Relaxed structures from a DFT study of these cases:
- cleavage on the (111) plane of Cu (Fm-3m)
- the (111) surface of Cu (Fm-3m); cut between atomic planes 2.06 Å apart

They can include metastable forms, forms that only their symmetry keeps from distorting, and reference structures, such as a clean host or a free molecule. Many lattices were held, and may come from another functional. Learned potentials proposed many of the starting structures, and made any amorphous part.

A slab (8 Cu atoms), relaxed in r2SCAN with the first 2 atoms held:
8
Lattice="2.5267 0 0 1.2634 2.1882 0 0 0 26.9" pbc="T T F"
Cu 1.263 0.729 12.439
Cu 2.527 1.459 14.502
Cu 1.264 0.737 6.289
Cu 2.522 1.466 8.329
Cu 2.524 0.004 10.382
Cu 0 0 16.559
Cu 1.26 0.73 18.612
Cu 2.524 1.466 20.65
